Computed properties of Pt4Ag2Se5S (Cm)

This crystal was modelled from Pt2AgSe3 (P-3m1; itself a constructed crystal) by replacing 16.7% of the Se by S in an ordered pattern.

r2SCAN: meta-GGA DFT (our DFT code), gave the structure
G0W0@HSE06: many-body GW (VASP), at the r2SCAN geometry
PBEsol: plane-wave DFT (our DFT code), relaxed for itself

Computing times, on virtual CPUs of a shared AMD EPYC server
Method | k-points | One run
r2SCAN (our DFT code) | 4×4×5 | 2.2 min on 1 CPU
PBEsol (our DFT code) | 4×4×5 | 76 s on 1 CPU
TPSS (VASP) | 4×4×5 | not given
HSE06 (our DFT code) | 2×2×3 | 1.9 min on 1 CPU
G0W0@HSE06 (VASP) | 2×2×2 | not given
evGW0@r2SCAN (VASP) | 2×2×2 | not given
One run is the wall time to compute the 12-atom cell from scratch, at fixed geometry with those k-points, plus any analysis of its bands, orbitals and charges, which differs between methods. Semilocal runs correct the energies, forces and stresses of HSE06 (our DFT code) for a coarse k-mesh, and a single run's time leaves them out.

The G0W0@HSE06 k-mesh misses a band edge, which was reached by a step of 0.40 eV along the r2SCAN bands. Spin-orbit coupling is left out of the properties listed below, though the crystal holds Pt. The formation energy's elemental references include the S8 molecule.

data_Pt4Ag2Se5S
_symmetry_space_group_name_H-M 'Cm'
_symmetry_Int_Tables_number 8
_cell_length_a 12.684
_cell_length_b 7.399
_cell_length_c 5.252
_cell_angle_alpha 90
_cell_angle_beta 91.18
_cell_angle_gamma 90
loop_
_atom_site_label
_atom_site_fract_x
_atom_site_fract_y
_atom_site_fract_z
S1 0.17 0 0.7839
Se1 0.828 0 0.227
Se2 0.4125 0.2386 0.7541
Se3 0.0879 0.258 0.2442
Ag1 0.3349 0 0.3539
Ag2 0.6661 0 0.6488
Pt1 0.0016 0 0.9967
Pt2 0.2488 0.2444 0.9963
Pt3 0.501 0 0.0005

At 0 K, PBEsol finds no imaginary vibration at the zone centre.

Method | Band gap (eV) | Formation energy (eV/atom) | Volume per atom (Å³) | Bulk modulus (GPa)
r2SCAN | 0.29 | −0.387 | 20.53 | 62
G0W0@HSE06 | 0.40 | n/a | n/a | n/a
PBEsol | 0.00 | −0.302 | 19.62 | 68

The self-consistent evGW0@r2SCAN in the program VASP gives a band gap of 0.09 eV. The hybrid HSE06 in our DFT code disagrees on the band gap, giving 0.74 eV.